Relaxed structures: P63/mmc MnSb(10-10) on Fm-3m Au(110)

1 cell of MnSb(10-10) on 2 of Au(110), with [1-210] along [001]; the film is strained by +0.9% and −0.3% in the plane and −0.3% along its normal. The learned potential PET-MAD placed the film on the substrate, for up to three pairs of terminations. DFT then relaxed up to 6 Å on each side of the interface, with the rest of the substrate held and the rest of the film rigid, and the same atoms of each slab alone.

The interface (16 Au, 8 Mn and 8 Sb atoms), relaxed in r2SCAN+rVV10:
32
Lattice="0 4.1116 0 -5.8147 0 0 0 0 38.4" pbc="T T F"
Au -4.355 2.052 6.88
Au -1.448 2.052 6.88
Au -5.81 4.108 8.139
Au -2.903 4.108 8.139
Au -4.357 2.054 9.723
Au -1.45 2.054 9.723
Au -5.813 0.001 11.137
Au -2.906 0.001 11.137
Au -4.329 2.057 12.607
Au -1.481 2.057 12.61
Au -5.81 0.001 13.967
Au -2.9 0.001 14.139
Au -4.316 2.056 15.531
Au -1.485 2.056 15.543
Au -5.798 0 16.785
Au -2.905 0 17.168
Sb -0.049 2.056 18.614
Mn -4.329 0 19.46
Mn -1.554 0 19.49
Sb -2.952 2.056 20.678
Sb -0.029 0 21.84
Mn -1.485 2.056 23.046
Mn -4.4 2.056 23.051
Sb -2.942 0 24.228
Sb -0.035 2.056 25.415
Mn -4.396 0 26.602
Mn -1.488 0 26.602
Sb -2.942 2.056 27.789
Sb -0.035 0 28.976
Mn -4.396 2.056 30.163
Mn -1.488 2.056 30.163
Sb -2.942 0 31.35

The strained slab of P63/mmc MnSb(10-10) alone (8 Mn and 8 Sb atoms), relaxed in r2SCAN+rVV10:
16
Lattice="0 4.1116 0 -5.8147 0 0 0 0 26.88" pbc="T T F"
Sb -0.032 2.053 6.933
Mn -1.425 4.109 8.15
Mn -4.454 4.109 8.15
Sb -2.939 2.053 9.214
Sb -0.032 4.109 10.546
Mn -4.38 2.053 11.651
Mn -1.499 2.053 11.652
Sb -2.94 4.109 12.846
Sb -0.032 2.053 14.034
Mn -4.393 4.109 15.22
Mn -1.486 4.109 15.22
Sb -2.94 2.053 16.407
Sb -0.032 4.109 17.594
Mn -4.393 2.053 18.781
Mn -1.486 2.053 18.781
Sb -2.94 4.109 19.968
